Relaxed structures: P21/m Nb2Se3(10-1) on Fm-3m TiC(100)

4 cells of Nb2Se3(10-1) on 14 of TiC(100), with [010] along [01-3]; the film is strained by −0.1% and −4.7% in the plane and +1.8% along its normal. The learned potential PET-MAD placed the film on the substrate, for up to three pairs of terminations. DFT then relaxed up to 6 Å on each side of the interface, with the rest of the substrate held and the rest of the film rigid, and the same atoms of each slab alone.

The interface (84 C, 32 Nb, 48 Se and 84 Ti atoms), relaxed in r2SCAN+rVV10:
248
Lattice="3.0589 6.1178 0 -18.3534 6.1178 0 0 0 38.4" pbc="T T F"
C -0.001 0 7.623
C -9.178 3.059 7.623
C -6.119 3.059 7.623
C -3.06 3.059 7.623
C -0.001 3.059 7.623
C -15.295 6.118 7.623
C -12.236 6.118 7.623
C -9.178 6.118 7.623
C -6.119 6.118 7.623
C -3.06 6.118 7.623
C -0.001 6.118 7.623
C -15.295 9.177 7.623
C -12.236 9.177 7.623
C -9.178 9.177 7.623
Ti -4.59 1.53 7.724
Ti -1.531 1.53 7.724
Ti -13.767 4.589 7.724
Ti -10.708 4.589 7.724
Ti -7.649 4.589 7.724
Ti -4.59 4.589 7.724
Ti -1.531 4.589 7.724
Ti 1.528 4.589 7.724
Ti -16.826 7.648 7.724
Ti -13.767 7.648 7.724
Ti -10.708 7.648 7.724
Ti -7.649 7.648 7.724
Ti -4.59 7.648 7.724
Ti -13.767 10.707 7.724
Ti -0.001 0.002 9.813
C -1.531 1.529 9.796
Ti -9.178 3.061 9.813
Ti -6.119 3.061 9.813
Ti -3.06 3.061 9.813
Ti -0.001 3.061 9.813
C -10.708 4.588 9.796
C -7.649 4.588 9.796
C -4.59 4.588 9.796
C -1.531 4.588 9.796
C 1.528 4.588 9.796
Ti -15.296 6.12 9.813
Ti -12.237 6.12 9.813
Ti -9.178 6.12 9.813
Ti -6.119 6.12 9.813
Ti -3.06 6.12 9.813
Ti -0.001 6.12 9.813
C -16.826 7.647 9.796
C -13.767 7.647 9.796
C -10.708 7.647 9.796
C -7.649 7.647 9.796
C -4.59 7.647 9.796
C -1.531 7.647 9.796
Ti -15.296 9.178 9.813
Ti -12.237 9.178 9.813
Ti -9.178 9.178 9.813
C -13.767 10.706 9.796
C -10.708 10.706 9.796
C -6.118 3.058 11.949
C -3.059 3.058 11.949
C 0 3.058 11.949
C -15.295 6.117 11.949
C -12.236 6.117 11.949
C -9.177 6.117 11.949
C -6.118 6.117 11.949
C -3.059 6.117 11.949
C 0 6.117 11.949
C 3.058 6.117 11.949
C -15.295 9.176 11.949
C -12.236 9.176 11.949
C -9.177 9.176 11.949
C -6.118 9.176 11.949
Ti -4.589 1.532 11.957
Ti -1.531 1.532 11.957
Ti -13.766 4.591 11.957
Ti -10.707 4.591 11.957
Ti -7.648 4.591 11.957
Ti -4.589 4.591 11.957
Ti -1.53 4.591 11.957
Ti 1.528 4.591 11.957
Ti -16.825 7.649 11.957
Ti -13.766 7.649 11.957
Ti -10.707 7.649 11.957
Ti -7.648 7.649 11.957
Ti -4.589 7.649 11.957
Ti -13.766 10.708 11.957
C -1.537 1.524 14.123
Ti -9.173 3.061 14.116
Ti -6.12 3.06 14.119
Ti -3.067 3.054 14.113
Ti -0.009 3.054 14.109
C -13.762 4.593 14.118
C -10.701 4.595 14.127
C -7.644 4.592 14.132
C -4.593 4.586 14.135
C -1.537 4.582 14.127
C 1.523 4.583 14.12
Ti -15.296 6.121 14.1
Ti -12.232 6.125 14.108
Ti -9.171 6.125 14.113
Ti -6.116 6.119 14.117
Ti -3.064 6.113 14.119
Ti -0.007 6.111 14.111
Ti 3.055 6.113 14.104
C -16.828 7.644 14.118
C -4.589 7.647 14.136
C -1.535 7.642 14.13
C -13.764 7.651 14.118
C -10.7 7.655 14.12
C -7.643 7.653 14.128
Ti -15.298 9.175 14.106
Ti -12.231 9.181 14.105
Ti -9.171 9.181 14.107
C -13.767 10.707 14.117
Ti -1.539 1.51 16.249
Ti -13.756 4.604 16.238
Ti 1.523 4.57 16.247
Ti -16.835 7.645 16.24
Ti -13.76 7.661 16.239
Ti -13.767 10.699 16.235
C -3.072 3.044 16.3
C -0.01 3.039 16.283
C -9.171 3.07 16.299
C -6.122 3.054 16.305
Ti -10.699 4.612 16.251
Ti -7.649 4.599 16.268
Ti -4.59 4.588 16.276
Ti -1.539 4.572 16.267
C -15.295 6.123 16.263
C -12.228 6.138 16.277
C -9.173 6.134 16.291
C -6.113 6.122 16.31
C -3.067 6.103 16.306
C -0.007 6.095 16.285
C 3.053 6.104 16.276
Ti -4.584 7.643 16.271
Ti -1.54 7.628 16.265
Ti -10.703 7.659 16.256
Ti -7.641 7.657 16.264
C -15.298 9.172 16.274
C -12.234 9.187 16.276
C -9.168 9.196 16.285
Ti -15.3 6.128 18.303
Ti -15.287 12.205 18.346
C -1.55 1.479 18.426
Ti -3.078 3.009 18.376
Ti -0.023 3.014 18.383
Ti -9.18 3.083 18.374
Ti -6.13 3.057 18.378
C -1.527 4.531 18.442
C 1.539 4.541 18.428
C -13.755 4.639 18.411
C -10.705 4.638 18.448
Ti -6.122 6.131 18.396
Ti -3.051 6.089 18.43
Ti 0.014 6.069 18.38
Ti -12.245 6.161 18.385
Ti -9.175 6.16 18.404
C -16.831 7.615 18.437
C -1.537 7.596 18.435
C -13.781 7.671 18.436
C -10.702 7.697 18.431
C -7.636 7.684 18.442
Ti -15.3 9.161 18.363
Ti -12.222 9.211 18.362
Ti -9.166 9.214 18.351
C -13.757 10.701 18.449
C -7.654 4.611 18.467
C -4.615 4.571 18.51
C -4.58 7.657 18.51
Se 0.695 5.497 21.218
Se -9.243 6.857 21.214
Se -4.191 2.351 21.301
Se -0.742 2.41 21.252
Se -2.691 5.442 21.262
Se -12.614 6.826 21.26
Se -11.124 9.894 21.285
Se -10.722 3.775 21.371
Se -5.953 7.038 21.607
Se -15.868 8.568 21.604
Se -14.34 11.63 21.629
Se -7.464 4.004 21.67
Nb -5.071 4.702 22.091
Nb -15.013 6.21 22.115
Nb -3.573 7.77 22.085
Nb -13.49 9.274 22.09
Nb -2.37 3.326 22.96
Nb -12.365 4.776 22.975
Nb -0.875 6.375 22.978
Nb -10.829 7.757 22.968
Nb -1.016 0.579 23.057
Nb 0.557 3.704 23.072
Nb -9.404 5.171 23.125
Nb -7.957 8 23.123
Nb -6.759 3.679 24.181
Nb -5.25 6.731 24.156
Nb -15.176 8.284 24.154
Nb -13.645 11.338 24.163
Se -4.346 4.379 24.517
Se -14.297 5.911 24.537
Se -2.834 7.433 24.509
Se -12.761 8.962 24.514
Se -2.623 1.52 24.761
Se -1.092 4.568 24.773
Se -11.089 6.014 24.799
Se -9.551 9.071 24.758
Se 0.737 1.528 24.895
Se 2.267 4.593 24.91
Se -6.162 9.127 24.92
Se -7.687 6.06 24.977
Se -6.612 3.593 27.207
Se -5.082 6.652 27.207
Se -15.024 8.182 27.207
Se -13.494 11.241 27.207
Se -3.248 3.633 27.398
Se -13.189 5.163 27.398
Se -1.719 6.692 27.398
Se -11.66 8.222 27.398
Se -1.567 0.743 27.626
Se -0.037 3.802 27.626
Se -9.979 5.332 27.626
Se -8.449 8.391 27.626
Nb -7.547 6.017 27.941
Nb -17.489 7.547 27.941
Nb -6.018 9.076 27.941
Nb -15.959 10.606 27.941
Nb -4.865 4.568 29.09
Nb -14.806 6.097 29.09
Nb -3.336 7.627 29.09
Nb -13.277 9.156 29.09
Nb -3.572 1.878 29.21
Nb -2.043 4.937 29.21
Nb -11.984 6.467 29.21
Nb -10.455 9.526 29.21
Nb -0.848 0.421 30.003
Nb 0.682 3.48 30.003
Nb -9.259 5.01 30.003
Nb -7.73 8.068 30.003
Se -6.882 5.719 30.491
Se -16.824 7.249 30.491
Se -5.353 8.778 30.491
Se -15.294 10.307 30.491
Se -1.67 2.784 30.891
Se -11.611 4.313 30.891
Se -0.14 5.843 30.891
Se -10.082 7.372 30.891
Se -5.153 2.806 30.951
Se -3.623 5.865 30.951
Se -13.565 7.394 30.951
Se -12.035 10.453 30.951

The strained slab of P21/m Nb2Se3(10-1) alone (32 Nb and 48 Se atoms), relaxed in r2SCAN+rVV10:
80
Lattice="3.0589 6.1178 0 -18.3534 6.1178 0 0 0 23.04" pbc="T T F"
Se -4.256 2.288 6.64
Se -2.727 5.347 6.64
Se -12.668 6.877 6.64
Se -11.139 9.935 6.64
Se -0.804 2.298 6.653
Se -10.745 3.828 6.653
Se 0.726 5.357 6.653
Se -9.216 6.887 6.653
Se -7.457 3.941 7.087
Se -5.928 7 7.087
Se -15.87 8.53 7.087
Se -14.34 11.588 7.087
Nb -5.072 4.645 7.569
Nb -15.013 6.174 7.569
Nb -3.542 7.704 7.569
Nb -13.484 9.233 7.569
Nb -2.427 3.217 8.368
Nb -12.368 4.747 8.368
Nb -0.897 6.276 8.368
Nb -10.839 7.806 8.368
Nb -1.043 0.508 8.503
Nb 0.487 3.567 8.503
Nb -9.455 5.096 8.503
Nb -7.925 8.155 8.503
Nb -6.78 3.643 9.627
Nb -5.25 6.702 9.627
Nb -15.192 8.231 9.627
Nb -13.662 11.29 9.627
Se -4.357 4.33 9.978
Se -14.298 5.86 9.978
Se -2.827 7.389 9.978
Se -12.769 8.919 9.978
Se -2.678 1.436 10.174
Se -1.149 4.495 10.174
Se -11.09 6.025 10.174
Se -9.561 9.084 10.174
Se 0.699 1.471 10.342
Se 2.228 4.53 10.342
Se -7.713 6.059 10.342
Se -6.184 9.118 10.342
Se -6.643 3.565 12.629
Se -5.114 6.623 12.629
Se -15.055 8.153 12.629
Se -13.526 11.212 12.629
Se -3.28 3.604 12.82
Se -13.221 5.134 12.82
Se -1.75 6.663 12.82
Se -11.692 8.193 12.82
Se -1.599 0.715 13.048
Se -0.069 3.774 13.048
Se -10.011 5.303 13.048
Se -8.481 8.362 13.048
Nb -7.579 5.989 13.362
Nb -17.52 7.518 13.362
Nb -6.05 9.048 13.362
Nb -15.991 10.577 13.362
Nb -4.897 4.539 14.511
Nb -14.838 6.068 14.511
Nb -3.367 7.598 14.511
Nb -13.309 9.127 14.511
Nb -3.604 1.85 14.631
Nb -2.075 4.909 14.631
Nb -12.016 6.438 14.631
Nb -10.487 9.497 14.631
Nb -0.88 0.392 15.425
Nb 0.65 3.451 15.425
Nb -9.291 4.981 15.425
Nb -7.762 8.04 15.425
Se -6.914 5.69 15.913
Se -16.856 7.22 15.913
Se -5.385 8.749 15.913
Se -15.326 10.279 15.913
Se -1.702 2.755 16.313
Se -11.643 4.284 16.313
Se -0.172 5.814 16.313
Se -10.113 7.343 16.313
Se -5.185 2.777 16.372
Se -3.655 5.836 16.372
Se -13.597 7.366 16.372
Se -12.067 10.425 16.372
